Relaxed point defects in MgRuO4 (P2/c)

Each is one defect in a periodic cell, named by the atoms that it adds and removes. Nearby atoms may have rearranged, and its site needn't be the most stable one. Unless it was free, the lattice is the bulk crystal's, which may come from another functional.

One interstitial H atom (HMg8O32Ru8, net moment 1 μB), relaxed in r2SCAN with the lattice free:
49
Lattice="0.0025 -5.5559 -0.0157 0.3816 -5.5836 -10.1005 9 -5.5463 4.9882" pbc="T T T"
Ru 2.57 -7.472 -8.856
Mg 0.361 -10.188 -8.845
O 3.796 -11.923 -8.151
O 3.608 -9.023 -7.946
O 1.536 -7.712 -7.264
O 1.351 -10.361 -7.05
Mg 4.829 -12.087 -6.37
Ru 7.186 -14.692 -6.286
Ru 2.586 -9.253 -6.347
O 8.342 -15.91 -5.657
O 3.749 -10.431 -5.649
O 3.436 -7.729 -5.469
O 8.16 -13.222 -5.407
O 6.042 -8.981 -4.817
O 1.521 -8.993 -4.696
O 5.856 -11.912 -4.569
O 1.224 -6.289 -4.519
Ru 7.094 -12.971 -3.808
Mg 4.707 -10.26 -3.846
Ru 2.377 -7.464 -3.809
O 8.222 -11.79 -3.102
O 3.605 -6.352 -3.1
O 7.927 -8.961 -2.99
O 3.413 -9.001 -2.91
O 1.356 -7.688 -2.215
O 6.018 -7.705 -2.191
O 5.736 -10.408 -2.073
O 1.157 -4.774 -2.018
Mg 9.235 -12.007 -1.314
Ru 6.875 -9.246 -1.307
Mg 4.633 -6.497 -1.3
Ru 2.387 -3.676 -1.288
O 8.093 -10.37 -0.611
O 3.515 -4.858 -0.569
O 3.245 -7.713 -0.434
O 7.918 -7.723 -0.39
O 5.829 -9.013 0.266
O 5.652 -6.315 0.447
O 1.334 -3.406 0.363
O 1.058 -0.705 0.518
Mg 9.1 -10.197 1.195
Ru 6.837 -7.498 1.173
Mg 4.544 -4.71 1.233
O 7.91 -6.19 1.973
O 7.798 -8.924 2.168
H 6.489 -5.504 2.57
O 5.791 -7.767 2.819
O 5.71 -5.008 2.938
Mg 9.042 -6.413 3.683

One interstitial He atom (HeMg8O32Ru8), relaxed in r2SCAN with the lattice free:
49
Lattice="0 -5.4773 0 0.4704 -5.4773 -10.0956 9.1337 -5.4773 4.9328" pbc="T T T"
Ru 2.706 -7.306 -8.867
Mg 0.418 -9.997 -8.848
O 3.981 -11.725 -8.172
O 3.788 -8.862 -7.935
O 1.734 -7.493 -7.281
O 1.495 -10.171 -7.073
Ru 7.244 -14.595 -6.387
Mg 4.99 -11.931 -6.37
Ru 2.772 -9.112 -6.356
He 0.294 -8.551 -6.31
Mg 0.294 -6.293 -6.31
O 8.519 -15.658 -5.691
O 3.886 -10.307 -5.638
O 8.321 -13.046 -5.453
O 3.555 -7.601 -5.462
O 6.196 -8.882 -4.819
O 1.688 -8.89 -4.659
O 6.016 -11.746 -4.576
O 1.289 -6.172 -4.534
Ru 7.28 -12.817 -3.882
Mg 4.861 -10.111 -3.843
Ru 2.441 -7.34 -3.804
O 8.432 -11.65 -3.153
O 3.706 -6.268 -3.111
O 8.034 -8.89 -3.027
O 3.526 -8.882 -2.867
O 1.4 -7.568 -2.234
O 6.166 -7.601 -2.225
O 5.836 -10.307 -2.048
O 1.203 -4.704 -1.996
Ru 6.95 -9.112 -1.33
Mg 4.731 -6.453 -1.317
Ru 2.477 -3.64 -1.3
Mg 0.059 -0.866 -1.262
O 8.226 -10.171 -0.614
O 3.608 -4.821 -0.579
O 3.3 -7.597 -0.441
O 7.988 -7.493 -0.406
O 5.934 -8.862 0.248
O 1.401 -3.359 0.37
O 5.741 -6.248 0.485
O 1.083 -6.139 0.511
Mg 9.304 -9.997 1.161
Ru 7.015 -7.306 1.18
Mg 4.626 -4.626 1.204
O 8.168 -11.617 1.898
O 7.851 -8.836 2.039
O 5.951 -7.597 2.85
O 5.644 -4.821 2.988

One interstitial Li atom (LiMg16O64Ru16, net moment 1 μB), relaxed in r2SCAN with the lattice free:
97
Lattice="9.4633 -0.01 -5.0982 0.0202 -11.0309 0.0158 0.415 -5.5017 -10.0694" pbc="T T T"
Ru 7.583 -12.881 -13.887
O 8.718 -11.705 -13.156
O 8.704 -6.204 -13.191
O 8.439 -14.409 -13.029
O 8.449 -8.876 -13.003
O 6.515 -13.161 -12.255
O 6.487 -7.637 -12.269
O 6.238 -15.85 -12.106
O 6.249 -10.321 -12.1
Ru 7.384 -14.683 -11.373
Mg 9.718 -11.885 -11.362
Ru 7.379 -9.127 -11.39
Mg 5.096 -6.441 -11.375
Ru 2.882 -14.655 -11.333
Mg 5.146 -11.96 -11.324
O 3.973 -10.329 -10.663
O 8.593 -4.756 -10.67
O 8.572 -10.245 -10.573
O 3.996 -4.806 -10.633
O 8.407 -13.165 -10.46
O 3.702 -13.136 -10.463
O 3.694 -7.624 -10.478
O 8.385 -7.588 -10.476
O 6.32 -14.456 -9.787
O 1.795 -14.401 -9.688
O 1.774 -8.879 -9.71
O 6.329 -8.921 -9.746
O 6.161 -11.716 -9.57
O 6.125 -6.266 -9.582
O 1.466 -6.193 -9.565
O 1.49 -11.699 -9.527
Ru 7.36 -12.976 -8.866
Li 7.32 -10.369 -8.886
Mg 4.867 -10.151 -8.868
Ru 7.363 -7.35 -8.874
Mg 0.385 -15.585 -8.809
Ru 2.621 -12.883 -8.802
Mg 0.38 -10.062 -8.796
Ru 2.614 -7.352 -8.833
Mg 4.992 -4.64 -8.834
O 3.865 -11.788 -8.1
O 8.492 -11.671 -8.149
O 3.86 -6.269 -8.117
O 8.528 -6.21 -8.146
O 8.26 -8.901 -8.002
O 3.654 -8.893 -7.915
O 3.671 -3.395 -7.912
O 8.273 -3.407 -7.946
O 1.595 -13.117 -7.221
O 1.593 -7.594 -7.233
O 6.324 -7.62 -7.217
O 6.29 -2.168 -7.236
O 6.052 -10.309 -7.135
O 6.025 -4.832 -7.054
O 1.391 -10.231 -7.005
O 1.395 -4.721 -7.036
Mg 4.935 -11.966 -6.355
Mg 9.484 -0.872 -6.413
Ru 2.647 -9.141 -6.314
Ru 7.177 -9.136 -6.324
Mg 4.902 -6.452 -6.333
Mg 0.271 -6.36 -6.302
Ru 7.187 -3.666 -6.34
Ru 2.647 -3.639 -6.324
O 3.8 -10.32 -5.617
O 8.394 -10.256 -5.62
O 3.784 -4.817 -5.6
O 8.404 -4.763 -5.602
O 3.494 -2.118 -5.459
O 3.502 -7.627 -5.44
O 8.211 -7.617 -5.416
O 8.181 -2.11 -5.437
O 6.123 -8.923 -4.76
O 1.599 -8.877 -4.662
O 1.577 -3.375 -4.674
O 6.143 -3.415 -4.732
O 5.944 -11.783 -4.561
O 1.31 -11.711 -4.511
O 5.935 -6.291 -4.542
O 1.297 -6.193 -4.507
Ru 7.137 -1.864 -3.851
Mg 4.801 -10.16 -3.815
Ru 2.442 -7.359 -3.773
Mg 0.176 -4.558 -3.787
Mg 4.803 -4.647 -3.808
Ru 2.426 -1.86 -3.798
Mg 0.303 -10.079 -3.742
O 3.69 -6.284 -3.062
O 3.668 -0.766 -3.096
O 3.483 -8.919 -2.865
O 3.469 -3.406 -2.884
O 1.406 -7.608 -2.193
O 1.395 -2.089 -2.211
O 1.226 -10.255 -1.958
O 1.189 -4.735 -2.003
Mg 0.078 -6.37 -1.254
Ru 2.424 -3.635 -1.3

One interstitial Zn atom (Mg16O64Ru16Zn, net moment 0.9 μB), relaxed in r2SCAN with the lattice free:
97
Lattice="9.45 -0.0067 -5.0949 0.0166 -11.0935 0.0169 0.4048 -5.5321 -10.0772" pbc="T T T"
Mg 9.743 -15.719 -13.855
Mg 9.794 -10.15 -13.921
O 8.673 -11.763 -13.206
O 8.422 -14.4 -13.007
O 8.385 -8.986 -13.014
O 8.603 -6.264 -13.048
O 6.423 -13.147 -12.306
O 6.396 -7.696 -12.274
O 6.229 -15.889 -12.116
O 6.167 -10.382 -12.101
Ru 7.372 -14.567 -11.368
Mg 5.046 -12.013 -11.351
Ru 7.353 -9.258 -11.381
Zn 4.773 -6.498 -11.407
Mg 7.34 -6.187 -11.388
O 8.585 -10.339 -10.662
O 8.541 -4.81 -10.684
O 3.924 -10.394 -10.641
O 3.917 -4.817 -10.624
O 3.67 -13.23 -10.472
O 3.647 -7.737 -10.469
O 8.368 -7.658 -10.513
O 8.408 -13.143 -10.435
O 6.318 -14.432 -9.769
O 6.324 -9.016 -9.773
O 1.734 -14.493 -9.693
O 1.726 -8.96 -9.718
O 6.138 -6.292 -9.727
O 1.458 -11.794 -9.562
O 6.112 -11.825 -9.565
O 1.444 -6.268 -9.523
Mg 9.612 -10.165 -8.862
Mg 5.019 -4.685 -8.911
Mg 9.528 -4.629 -8.922
Ru 2.598 -12.968 -8.833
Ru 7.328 -12.936 -8.837
Mg 4.965 -10.221 -8.84
Ru 7.298 -7.492 -8.835
Ru 2.607 -7.447 -8.831
O 3.851 -6.339 -8.151
O 3.841 -11.88 -8.11
O 8.485 -11.78 -8.101
O 8.423 -6.249 -8.14
O 8.192 -3.377 -7.992
O 3.644 -8.992 -7.921
O 8.249 -8.951 -7.939
O 3.652 -3.434 -7.937
O 6.23 -7.723 -7.253
O 1.577 -13.216 -7.239
O 6.278 -13.231 -7.199
O 1.611 -7.706 -7.229
O 5.99 -4.857 -7.106
O 1.391 -4.772 -7.066
O 6.006 -10.386 -7.043
O 1.396 -10.333 -7.038
Mg 4.862 -6.496 -6.358
Mg 9.468 -6.435 -6.389
Ru 2.624 -3.665 -6.358
Ru 7.123 -3.682 -6.37
Mg 0.273 -11.951 -6.323
Mg 4.877 -12.034 -6.309
Ru 2.625 -9.236 -6.311
Ru 7.168 -9.23 -6.313
Mg 0.465 -6.423 -6.298
Mg 9.494 -0.885 -6.346
O 3.776 -10.39 -5.579
O 8.359 -10.361 -5.58
O 3.752 -4.853 -5.628
O 8.346 -4.778 -5.64
O 8.138 -7.665 -5.453
O 3.45 -2.15 -5.461
O 3.484 -7.702 -5.431
O 8.177 -2.144 -5.41
O 6.06 -3.44 -4.777
O 1.547 -8.957 -4.676
O 6.119 -8.948 -4.728
O 1.532 -3.416 -4.696
O 5.927 -11.848 -4.552
O 5.891 -6.283 -4.587
O 1.258 -11.804 -4.508
O 1.281 -6.251 -4.481
Ru 7.102 -7.387 -3.851
Ru 7.093 -1.951 -3.885
Mg 4.82 -10.219 -3.773
Ru 2.425 -7.443 -3.779
Mg 4.744 -4.682 -3.822
Ru 2.368 -1.911 -3.819
O 3.642 -6.326 -3.071
O 3.609 -0.775 -3.136
O 3.424 -8.987 -2.874
O 3.406 -3.45 -2.89
O 1.376 -7.674 -2.185
O 1.366 -2.132 -2.198
O 1.174 -10.339 -1.977
O 1.129 -4.787 -2.023
Ru 2.386 -9.207 -1.28
Ru 2.365 -3.707 -1.305

One interstitial N atom (Mg16NO64Ru16, net moment 0.8 μB), relaxed in r2SCAN with the lattice free:
97
Lattice="9.5067 0.0145 -5.0986 0.0255 -11.0959 0.0811 0.4143 -5.4766 -10.047" pbc="T T T"
Ru 7.615 -7.358 -13.878
Ru 7.521 -12.927 -13.768
O 8.744 -11.767 -13.119
O 8.763 -6.204 -13.136
O 8.518 -8.92 -13.01
O 8.478 -14.435 -12.905
O 6.569 -7.652 -12.236
O 6.511 -13.186 -12.141
O 6.291 -10.324 -12.072
O 6.292 -15.893 -11.981
Ru 7.472 -9.171 -11.38
Ru 2.948 -14.742 -11.319
Ru 7.425 -14.709 -11.262
Mg 5.097 -11.972 -11.316
Ru 2.905 -9.115 -11.324
Mg 5.16 -6.455 -11.336
Mg 9.752 -6.366 -11.324
O 4.011 -10.325 -10.606
O 8.67 -10.273 -10.617
O 4.03 -4.814 -10.626
O 8.621 -4.725 -10.594
O 3.764 -13.224 -10.387
O 8.461 -13.132 -10.391
O 3.699 -7.598 -10.449
O 8.421 -7.64 -10.376
O 1.685 -14.395 -9.725
O 6.382 -14.418 -9.685
O 6.349 -8.96 -9.729
O 1.795 -8.877 -9.67
O 6.16 -11.745 -9.565
O 6.167 -6.256 -9.558
O 1.472 -6.172 -9.522
O 1.594 -11.71 -9.405
Mg 5.057 -4.642 -8.854
Ru 7.393 -12.835 -8.848
Mg 0.476 -10.157 -8.76
Mg 4.965 -10.191 -8.778
Ru 7.248 -7.551 -8.839
Ru 2.6 -7.35 -8.784
Mg 0.4 -15.643 -8.694
Ru 2.755 -12.969 -8.694
O 8.555 -11.687 -8.102
O 3.86 -6.28 -8.096
O 3.928 -11.772 -8.002
O 8.233 -3.234 -7.989
O 3.685 -8.904 -7.868
O 3.679 -3.434 -7.925
O 8.337 -8.888 -7.828
O 8.245 -5.836 -7.765
O 6.252 -13.099 -7.201
O 6.264 -7.711 -7.196
O 1.577 -7.618 -7.2
O 1.672 -13.192 -7.127
O 5.972 -4.772 -7.062
O 6.033 -10.367 -7.016
O 1.428 -10.278 -6.951
O 1.393 -4.746 -6.983
N 8.737 -5.865 -6.616
Ru 7.072 -3.45 -6.437
Ru 7.2 -9.258 -6.253
Ru 2.673 -9.159 -6.289
Mg 4.922 -6.421 -6.322
Ru 2.647 -3.637 -6.31
Mg 4.88 -11.959 -6.24
Mg 0.327 -11.945 -6.235
O 8.382 -4.943 -5.812
O 3.795 -4.809 -5.573
O 8.417 -10.369 -5.533
O 3.816 -10.32 -5.529
O 3.482 -7.604 -5.428
O 3.546 -2.122 -5.424
O 8.254 -2.13 -5.438
O 8.09 -7.748 -5.333
O 6.187 -3.412 -4.746
O 1.602 -3.339 -4.669
O 6.138 -9.006 -4.648
O 1.608 -8.906 -4.62
O 5.984 -0.773 -4.556
O 5.927 -6.322 -4.488
O 1.345 -11.751 -4.436
O 1.218 -6.21 -4.396
Ru 2.436 -7.381 -3.776
Mg 4.817 -4.636 -3.802
Mg 0.182 -4.409 -3.784
Ru 2.47 -1.826 -3.785
Mg 4.848 -10.24 -3.728
Mg 0.205 -10.094 -3.713
O 3.682 -6.298 -3.06
O 3.732 -0.752 -3.087
O 3.53 -3.374 -2.862
O 3.557 -8.971 -2.836
O 1.485 -7.726 -2.189
O 1.432 -2.042 -2.212
O 1.231 -4.589 -2.054
O 1.26 -10.334 -1.958
Mg 0.06 -0.866 -1.288
Mg 0.389 -7.401 -0.688
